Relaxed point defects in MgZnTeSe (P3m1)

Each is one defect in a periodic cell, named by the atoms that it adds and removes. Nearby atoms may have rearranged, and its site needn't be the most stable one. Unless it was free, the lattice is the bulk crystal's, which may come from another functional.

Zn in place of one Te atom (Mg12Se12Te11Zn13, charge -2), relaxed in r2SCAN:
48
Lattice="8.5578 0 -6.9759 -4.2789 7.4113 -6.9759 4.2789 7.4113 6.9759" pbc="T T T"
Zn 5.363 6.851 -11.124
Zn 4.723 9.456 -10.871
Zn 2.984 5.903 -10.75
Te 6.381 3.87 -9.861
Te 0.264 7.319 -9.849
Te 6.492 11.179 -9.818
Zn 3.946 7.732 -9.317
Mg 6.373 3.753 -7.067
Mg -0.009 7.439 -7.059
Mg 8.44 7.428 -7.014
Mg 6.404 11.102 -7.001
Mg 2.131 3.711 -6.879
Mg 4.103 7.447 -6.796
Se 8.53 2.523 -6.355
Se -2.216 6.267 -6.381
Se 6.446 13.552 -6.252
Se 4.286 2.457 -6.191
Se 6.32 6.188 -6.157
Se 0.018 9.894 -6.199
Se 8.522 9.868 -6.155
Se 4.275 9.948 -6.081
Se 1.997 6.146 -6.043
Zn 4.39 2.415 -3.688
Zn 6.388 6.084 -3.685
Zn 0.051 9.851 -3.689
Zn 1.942 6.194 -3.572
Zn 8.626 9.832 -3.636
Zn 4.288 9.894 -3.633
Te 6.596 3.594 -2.855
Te 2.197 3.664 -2.802
Te 8.57 7.347 -2.786
Te -0.288 7.405 -2.825
Te 4.226 7.38 -2.77
Te 2.155 11.139 -2.754
Te 6.449 11.013 -2.707
Mg 6.439 3.689 -0.052
Mg 2.147 3.708 -0.006
Mg 4.25 7.427 0.043
Mg 8.579 7.384 0.054
Mg 2.081 11.155 0.083
Se 2.068 6.201 0.717
Se 6.405 6.168 0.76
Se 4.238 9.9 0.783
Zn 2.162 6.195 3.189
Zn 6.57 6.212 3.255
Zn 4.221 9.968 3.292
Te 4.326 7.435 4.035
Mg 4.195 7.465 6.816

Zn in place of one Te atom (Mg12Se12Te11Zn13, charge -4), relaxed in r2SCAN:
48
Lattice="8.5578 0 -6.9759 -4.2789 7.4113 -6.9759 4.2789 7.4113 6.9759" pbc="T T T"
Mg 4.261 7.397 -12.442
Zn 2.379 6.317 -10.659
Zn 6.2 6.413 -10.616
Zn 4.311 9.575 -10.642
Te 6.449 3.746 -9.873
Te -0.013 7.403 -9.867
Te 6.43 11.141 -9.87
Zn 4.254 7.4 -9.789
Mg 4.266 7.39 -7.319
Mg 6.437 3.725 -7.074
Mg -0.004 7.368 -7.063
Mg 6.355 11.1 -7.067
Mg 8.519 7.394 -6.99
Mg 2.155 11.081 -7.01
Se 8.529 2.524 -6.354
Se 4.278 2.474 -6.256
Se -2.089 6.157 -6.339
Se 8.532 9.881 -6.252
Se 6.331 13.51 -6.343
Se 2.139 6.166 -6.215
Se 6.391 6.175 -6.206
Se 4.26 9.832 -6.203
Se 0.003 9.858 -6.24
Zn 4.336 2.474 -3.753
Zn 2.163 6.17 -3.769
Zn 6.436 6.169 -3.749
Zn 0.014 9.866 -3.73
Zn 4.292 9.885 -3.749
Zn 8.564 9.954 -3.748
Te 2.161 3.695 -2.853
Te 8.573 7.45 -2.864
Te 2.15 11.147 -2.856
Te 6.451 3.731 -2.83
Te 0.07 7.401 -2.81
Te 4.29 7.405 -2.815
Te 6.39 11.113 -2.827
Mg 2.105 3.674 -0.011
Mg 4.262 7.4 -0.01
Mg 8.566 7.386 -0.026
Mg 6.408 11.128 -0.03
Mg 2.128 11.153 -0.019
Se 2.129 6.173 0.741
Se 6.39 6.16 0.734
Se 4.271 9.863 0.737
Zn 6.344 6.272 3.246
Zn 2.234 6.217 3.252
Zn 4.254 9.798 3.257
Te 4.269 7.424 4.26

Zn in place of one Te atom (Mg12Se12Te11Zn13, charge +3, atomic moments summing to 0.5 μB), relaxed in r2SCAN:
48
Lattice="8.5578 0 -6.9759 -4.2789 7.4113 -6.9759 4.2789 7.4113 6.9759" pbc="T T T"
Zn 2.466 8.469 -10.191
Te 6.432 3.646 -9.76
Te 6.479 11.105 -9.761
Te -0.02 7.437 -9.746
Mg 6.415 3.684 -6.962
Mg 6.466 11.076 -6.956
Mg 2.151 3.662 -6.909
Mg -4.239 7.373 -6.918
Mg 0.022 7.406 -6.878
Mg 2.146 11.096 -6.84
Se 4.304 2.444 -6.199
Se 8.559 2.44 -6.212
Se -2.106 6.132 -6.202
Se 2.131 6.135 -6.219
Se 6.477 6.141 -6.242
Se 0 9.866 -6.229
Se 4.314 9.903 -6.215
Se 8.59 9.869 -6.231
Se 6.423 13.572 -6.242
Mg 4.301 7.392 -5.969
Zn 8.631 2.826 -3.854
Zn -1.631 5.885 -3.876
Zn 6.13 13.347 -3.889
Zn 4.168 2.558 -3.781
Zn 6.561 6.269 -3.81
Zn 0.038 9.902 -3.795
Zn 8.601 9.866 -3.803
Zn 2.1 6.152 -3.744
Zn 4.34 9.959 -3.745
Te 4.325 7.395 -2.9
Te 2.087 3.711 -2.788
Te 8.641 7.415 -2.811
Te 0.03 7.47 -2.775
Te 2.18 11.112 -2.823
Te 6.507 11.107 -2.765
Te 6.384 3.735 -2.741
Mg 2.155 3.705 0.031
Mg 4.274 7.393 -0.003
Mg 8.555 7.405 -0.008
Mg 2.174 11.07 0.003
Mg 0.052 7.405 0.053
Se 6.423 6.174 0.716
Se 2.171 6.155 0.772
Se 4.295 9.838 0.761
Zn 6.314 6.094 3.131
Zn 2.21 6.17 3.224
Zn 4.284 9.815 3.213
Te 4.34 7.384 4.214

Zn in place of one Te atom (Mg12Se12Te11Zn13, charge -1, atomic moments summing to 0.4 μB), relaxed in r2SCAN:
48
Lattice="8.5578 0 -6.9759 -4.2789 7.4113 -6.9759 4.2789 7.4113 6.9759" pbc="T T T"
Zn 5.61 5.994 -10.903
Te 6.404 3.682 -9.776
Te 0.325 7.326 -9.846
Te 6.412 11.158 -9.826
Zn 4.245 7.722 -9.548
Mg 0.011 7.415 -7.049
Mg 8.48 7.422 -7.025
Mg 6.421 11.101 -7.02
Mg 6.381 3.734 -6.945
Mg 2.147 3.754 -6.918
Mg 4.229 7.468 -6.902
Se -2.161 6.184 -6.316
Se 6.47 13.572 -6.306
Se 4.26 2.477 -6.162
Se 8.517 2.493 -6.204
Se 6.37 6.195 -6.151
Se -0.015 9.877 -6.222
Se 8.54 9.871 -6.182
Se 2.094 6.203 -6.12
Se 4.28 9.953 -6.146
Zn 7.304 13.361 -3.967
Zn 4.309 2.41 -3.661
Zn 8.503 2.456 -3.679
Zn 6.316 6.227 -3.688
Zn -0.047 9.819 -3.736
Zn 8.567 9.803 -3.679
Zn 4.291 9.951 -3.69
Zn 1.936 6.219 -3.647
Te -0.355 7.361 -2.852
Te 2.148 3.707 -2.782
Te 6.379 3.78 -2.772
Te 8.552 7.354 -2.778
Te 4.162 7.478 -2.772
Te 2.101 11.119 -2.826
Te 6.467 11.117 -2.771
Mg 0.008 0.043 -0.068
Mg 2.108 3.714 0.042
Mg 6.409 3.725 0.036
Mg 4.268 7.442 0.04
Mg 2.103 11.12 -0.01
Mg 8.571 7.419 0.06
Se 2.097 6.213 0.737
Se 6.418 6.202 0.786
Se 4.266 9.923 0.754
Zn 2.18 6.205 3.214
Zn 4.289 9.924 3.228
Zn 6.59 6.219 3.275
Te 4.364 7.431 4.098

Zn in place of one Te atom (Mg12Se12Te11Zn13, charge -3, atomic moments summing to 0.5 μB), relaxed in r2SCAN:
48
Lattice="8.5578 0 -6.9759 -4.2789 7.4113 -6.9759 4.2789 7.4113 6.9759" pbc="T T T"
Mg 4.301 7.398 -12.545
Zn 2.36 6.357 -10.876
Zn 6.126 6.152 -10.573
Zn 4.078 9.628 -10.596
Te 0.048 7.407 -9.859
Te 6.347 11.084 -9.874
Te 6.459 3.613 -9.824
Zn 4.274 7.404 -9.811
Mg 4.352 7.455 -7.29
Mg 6.391 11.093 -7.08
Mg 6.433 3.7 -7.022
Mg 2.157 3.762 -7.005
Mg 0.03 7.374 -7.032
Mg 2.162 11.09 -6.967
Se 6.372 13.54 -6.43
Se 8.538 2.519 -6.259
Se -2.055 6.145 -6.258
Se 4.271 2.476 -6.23
Se 2.201 6.214 -6.222
Se 6.414 6.169 -6.223
Se 0.005 9.857 -6.232
Se 4.293 9.871 -6.192
Se 8.547 9.875 -6.248
Zn 2.124 6.216 -3.757
Zn 6.406 6.217 -3.773
Zn 4.287 2.492 -3.727
Zn -0.049 9.839 -3.727
Zn 4.324 9.944 -3.73
Zn 8.543 9.905 -3.748
Te 8.566 7.419 -2.868
Te 2.123 11.122 -2.854
Te 2.13 3.717 -2.842
Te 6.365 3.798 -2.79
Te -0.036 7.364 -2.829
Te 4.275 7.459 -2.813
Te 6.445 11.213 -2.845
Mg 2.115 3.675 0.001
Mg -0.01 7.39 -0.026
Mg 4.286 7.411 0.002
Mg 8.562 7.411 -0.045
Mg 2.133 11.145 -0.019
Se 2.15 6.172 0.736
Se 6.42 6.171 0.737
Se 4.298 9.888 0.718
Zn 2.232 6.171 3.245
Zn 6.393 6.242 3.24
Zn 4.299 9.769 3.217
Te 4.304 7.389 4.235

One interstitial Mg atom (Mg25Se24Te24Zn24, charge +2), relaxed in r2SCAN:
97
Lattice="0 0 13.9518 12.8367 7.4113 0 0 14.8226 0" pbc="T T T"
Mg 6.409 3.705 0.035
Mg 8.523 7.395 0.007
Mg 4.277 7.451 0.007
Mg 2.137 11.128 0.033
Mg 6.448 11.1 0.005
Mg 10.702 11.116 0.035
Mg 8.589 14.806 0.007
Mg 12.834 14.861 0.006
Mg 10.663 18.511 0.006
Se 0.105 2.41 0.839
Se 4.168 2.411 0.839
Se 2.137 6.218 0.766
Se 6.384 6.167 0.783
Se 10.658 6.156 0.771
Se 4.281 9.918 0.779
Se 8.582 9.863 0.78
Se 6.452 13.568 0.766
Se 10.728 13.578 0.785
Se 2.137 13.715 0.838
Se 8.528 17.274 0.778
Se 12.83 17.328 0.778
Mg 2.137 1.24 2.261
Zn 10.647 6.15 3.225
Zn 2.135 6.23 3.219
Zn 6.422 6.23 3.24
Zn 4.317 9.855 3.235
Zn 8.514 9.87 3.235
Zn 6.461 13.563 3.219
Zn 10.689 13.644 3.243
Zn 8.6 17.279 3.233
Zn 12.803 17.267 3.234
Zn 4.442 2.567 3.388
Zn 12.672 9.977 3.391
Zn 2.137 13.404 3.385
Te 2.14 3.709 4.168
Te 6.522 3.769 4.219
Te 4.279 7.402 4.189
Te 8.567 7.427 4.192
Te 12.835 7.413 4.167
Te 2.141 11.002 4.22
Te 6.406 11.123 4.193
Te 10.595 11.182 4.221
Te 4.278 14.826 4.166
Te 8.545 14.837 4.191
Te 12.833 14.815 4.195
Te 10.712 18.531 4.191
Mg 4.284 7.415 7.022
Mg 8.551 7.416 7.025
Mg 6.415 11.112 7.027
Mg 8.561 14.828 7.023
Mg 12.828 14.827 7.027
Mg 10.696 18.524 7.026
Mg 2.137 3.706 7.052
Mg 6.438 3.719 7.054
Mg 12.835 7.412 7.05
Mg 2.138 11.095 7.055
Mg 10.674 11.13 7.055
Mg 4.277 14.824 7.05
Se 4.286 2.477 7.731
Se 2.138 6.179 7.731
Se 10.694 6.177 7.736
Se 12.825 9.887 7.731
Se 2.138 13.579 7.732
Se 6.417 13.589 7.734
Se 6.417 6.182 7.769
Se 4.28 9.88 7.768
Se 8.552 9.881 7.768
Se 10.694 13.593 7.768
Se 8.56 17.292 7.769
Se 12.831 17.292 7.768
Zn 4.294 2.482 10.2
Zn 2.138 6.207 10.199
Zn 6.415 6.179 10.235
Zn 10.678 6.166 10.206
Zn 4.282 9.884 10.235
Zn 8.557 9.878 10.235
Zn 12.819 9.893 10.2
Zn 2.137 13.57 10.202
Zn 6.436 13.578 10.203
Zn 10.699 13.591 10.235
Zn 8.558 17.29 10.235
Zn 12.832 17.296 10.234
Te 2.139 3.716 11.088
Te 12.833 7.412 11.095
Te 6.424 11.121 11.149
Te 4.283 14.822 11.091
Te 6.411 3.702 11.176
Te 0.004 7.417 11.15
Te 4.275 7.415 11.15
Te 8.559 7.408 11.153
Te 2.14 11.127 11.172
Te 10.706 11.114 11.174
Te 8.558 14.819 11.152
Te 10.694 18.531 11.152
Mg 2.136 3.819 13.855
Mg 12.735 7.356 13.861
Mg 4.374 14.769 13.858

One interstitial Zn atom (Mg24Se24Te24Zn25, charge +2), relaxed in r2SCAN:
97
Lattice="0 0 13.9518 12.8367 7.4113 0 0 14.8226 0" pbc="T T T"
Mg 2.134 3.712 0.027
Mg 6.418 3.715 0.034
Mg 4.279 7.404 0.029
Mg 8.544 7.412 0.029
Mg 6.419 11.115 0.031
Mg 10.689 11.125 0.03
Mg 8.563 14.822 0.03
Mg 12.827 14.815 0.031
Mg 10.685 18.525 0.024
Se 2.138 13.588 0.524
Se 4.272 2.47 0.784
Se 2.134 6.177 0.773
Se 6.413 6.178 0.787
Se 10.693 6.174 0.784
Se 4.273 9.884 0.786
Se 8.554 9.881 0.774
Se 12.833 9.879 0.786
Se 6.411 13.588 0.784
Se 10.693 13.587 0.787
Se 8.551 17.292 0.771
Se 12.831 17.297 0.78
Zn 2.158 13.582 2.861
Zn 0.007 2.546 3.238
Zn 4.26 2.551 3.235
Zn 2.137 6.19 3.229
Zn 6.417 6.174 3.246
Zn 4.347 9.852 3.238
Zn 8.567 9.876 3.23
Zn 6.479 13.536 3.235
Zn 10.694 13.59 3.246
Zn 8.538 17.283 3.226
Zn 12.747 17.27 3.229
Zn 10.631 20.946 3.235
Te 2.134 3.729 4.192
Te 0.003 7.418 4.181
Te 4.275 7.411 4.183
Te 8.561 7.415 4.185
Te 2.133 11.123 4.168
Te 6.436 11.104 4.193
Te 10.694 11.115 4.184
Te 0.007 14.815 4.166
Te 4.275 14.821 4.172
Te 8.552 14.827 4.186
Te 6.417 18.522 4.183
Te 10.667 18.516 4.193
Zn 2.136 13.589 5.327
Mg 2.132 3.74 7.01
Mg 6.43 3.724 7.005
Mg 4.28 7.388 7.005
Mg 8.527 7.418 7.007
Mg 6.442 11.1 7.011
Mg 10.675 11.134 7.006
Mg 8.576 14.829 7.006
Mg 12.824 14.8 7.005
Mg 10.662 18.511 7.013
Mg 12.722 7.472 7.115
Mg 2.134 10.996 7.122
Mg 4.376 14.882 7.135
Se 2.13 13.587 7.722
Se 4.273 2.515 7.751
Se 2.133 6.191 7.764
Se 6.412 6.176 7.764
Se 10.654 6.155 7.751
Se 4.31 9.86 7.751
Se 8.564 9.875 7.765
Se 12.831 9.922 7.752
Se 6.45 13.566 7.751
Se 10.691 13.587 7.763
Se 8.538 17.286 7.764
Se 12.794 17.272 7.752
Zn 4.281 2.533 10.222
Zn 10.636 6.144 10.223
Zn 2.135 6.184 10.232
Zn 6.417 6.174 10.232
Zn 4.337 9.846 10.224
Zn 8.56 9.88 10.231
Zn 12.832 9.95 10.223
Zn 6.479 13.558 10.223
Zn 10.697 13.588 10.231
Zn 8.546 17.289 10.231
Zn 12.778 17.26 10.224
Zn 2.136 13.589 10.618
Te 12.777 7.446 11.106
Te 2.141 11.051 11.103
Te 4.337 14.853 11.102
Te 2.141 3.717 11.162
Te 6.423 3.71 11.17
Te 4.28 7.4 11.163
Te 8.547 7.416 11.164
Te 6.427 11.116 11.169
Te 10.687 11.125 11.164
Te 8.569 14.828 11.165
Te 12.834 14.817 11.168
Te 10.683 18.521 11.161
Mg 12.761 7.45 13.92
Mg 2.136 11.036 13.915
Mg 4.346 14.866 13.914
